Relaxed structures: Im-3m Nb(110) on P42/mnm RuO2(110)

8 cells of Nb(110) on 3 of RuO2(110), with [001] along [1-10]; the film is strained by +0.1% and −4.1% in the plane and +3.0% along its normal. The learned potential PET-MAD placed the film on the substrate, for up to three pairs of terminations. DFT then relaxed up to 6 Å on each side of the interface, with the rest of the substrate held and the rest of the film rigid, and the same atoms of each slab alone.

The interface (Nb40O48Ru24), relaxed in r2SCAN+rVV10:
112
Lattice="0 6.3195 0 -9.3307 0 0 0 0 35.84" pbc="T T F"
O -6.225 0.005 6.571
O -3.115 0.005 6.571
O -0.004 0.005 6.571
Ru -7.778 0.001 7.663
Ru -4.668 0.001 7.663
Ru -1.557 0.001 7.663
O -7.775 1.961 7.695
O -4.664 1.961 7.695
O -1.554 1.961 7.695
O -7.773 4.363 7.694
O -4.663 4.363 7.694
O -1.553 4.363 7.694
Ru -9.329 3.162 7.84
Ru -6.218 3.162 7.84
Ru -3.108 3.162 7.84
O -9.329 0.001 8.953
O -6.219 0.001 8.953
O -3.109 0.001 8.953
O -6.222 3.159 9.709
O -3.111 3.159 9.709
O -0.001 3.159 9.709
Ru -9.329 0.002 10.893
Ru -6.219 0.002 10.893
Ru -3.109 0.002 10.893
O -7.774 1.221 10.908
O -4.664 1.221 10.908
O -1.554 1.221 10.908
Ru -7.776 3.16 10.923
Ru -4.666 3.16 10.923
Ru -1.555 3.16 10.923
O -7.774 5.1 10.909
O -4.664 5.1 10.909
O -1.553 5.1 10.909
O -6.221 3.16 12.142
O -3.11 3.16 12.142
O 0 3.16 12.142
O -6.221 0 12.843
O -3.11 0 12.843
O 0 0 12.843
Ru -6.216 3.159 14.037
Ru -3.116 3.159 14.037
Ru 0 3.16 14.02
Ru -7.788 0 14.12
Ru -4.665 0 14.122
Ru -1.544 0 14.12
O -7.77 1.926 14.062
O -4.666 1.925 14.062
O -1.561 1.926 14.062
O -7.77 4.393 14.063
O -4.666 4.394 14.062
O -1.561 4.393 14.062
O -6.223 0 15.346
O -3.109 0 15.346
O 0 0.001 15.331
O -0.001 3.159 15.928
O -6.204 3.159 15.96
O -3.129 3.159 15.96
Ru -7.794 3.159 17.088
Ru -4.666 3.16 17.145
Ru -1.539 3.159 17.088
Ru -6.248 0 17.416
Ru -3.085 0 17.418
O -4.667 1.224 17.512
O -7.782 1.255 17.518
O -1.551 1.256 17.518
O -7.782 5.063 17.517
O -4.666 5.095 17.51
O -1.551 5.063 17.517
Ru -0.001 6.318 17.687
O 0 3.159 18.297
O -6.242 3.161 18.513
O -3.091 3.161 18.512
Nb -4.666 0.001 19.435
Nb -7.092 1.501 19.589
Nb -2.245 1.502 19.592
Nb -7.093 4.821 19.587
Nb -2.243 4.82 19.59
Nb -4.666 3.162 19.839
Nb -0.003 0.003 20.066
Nb -0.004 3.163 20.2
Nb -6.92 0.001 22.149
Nb -2.421 0.001 22.149
Nb -4.671 1.565 22.113
Nb -6.922 3.161 22.149
Nb -2.419 3.161 22.15
Nb -4.671 4.757 22.113
Nb -0.005 1.564 22.306
Nb -0.005 4.759 22.307
Nb -4.671 0.001 24.575
Nb -0.006 0.001 24.575
Nb -7.004 1.581 24.575
Nb -2.339 1.581 24.575
Nb -4.671 3.161 24.575
Nb -0.006 3.161 24.575
Nb -7.004 4.74 24.575
Nb -2.339 4.74 24.575
Nb -7.005 0 26.974
Nb -2.34 0 26.974
Nb -4.672 1.58 26.974
Nb -0.007 1.58 26.974
Nb -7.005 3.16 26.974
Nb -2.34 3.16 26.974
Nb -4.672 4.74 26.974
Nb -0.007 4.74 26.974
Nb -7.006 1.577 29.261
Nb -2.341 1.577 29.261
Nb -4.673 3.157 29.261
Nb -0.008 3.157 29.261
Nb -7.006 4.737 29.261
Nb -2.341 4.737 29.261
Nb -4.673 6.317 29.261
Nb -0.008 6.317 29.261

The strained slab of Im-3m Nb(110) alone (Nb40), relaxed in r2SCAN+rVV10:
40
Lattice="0 6.3195 0 -9.3307 0 0 0 0 22.4" pbc="T T F"
Nb -4.678 -0.001 6.5
Nb -0.013 -0.001 6.5
Nb -7.011 1.579 6.5
Nb -2.345 1.579 6.5
Nb -4.678 3.159 6.5
Nb -0.013 3.159 6.5
Nb -7.011 4.739 6.5
Nb -2.345 4.739 6.5
Nb -7.011 0 8.808
Nb -2.345 0 8.808
Nb -4.678 1.58 8.808
Nb -0.013 1.58 8.808
Nb -7.011 3.16 8.808
Nb -2.345 3.16 8.808
Nb -4.678 4.74 8.808
Nb -0.013 4.74 8.808
Nb -4.678 0.001 11.197
Nb -0.013 0.001 11.197
Nb -7.011 1.581 11.197
Nb -2.345 1.581 11.197
Nb -4.678 3.161 11.197
Nb -0.013 3.161 11.197
Nb -7.011 4.74 11.197
Nb -2.345 4.74 11.197
Nb -7.012 0 13.596
Nb -2.346 0 13.596
Nb -4.679 1.58 13.596
Nb -0.014 1.58 13.596
Nb -7.012 3.16 13.596
Nb -2.346 3.16 13.596
Nb -4.679 4.74 13.596
Nb -0.014 4.74 13.596
Nb -7.013 1.577 15.883
Nb -2.347 1.577 15.883
Nb -4.68 3.157 15.883
Nb -0.015 3.157 15.883
Nb -7.013 4.737 15.883
Nb -2.347 4.737 15.883
Nb -4.68 6.317 15.883
Nb -0.015 6.317 15.883
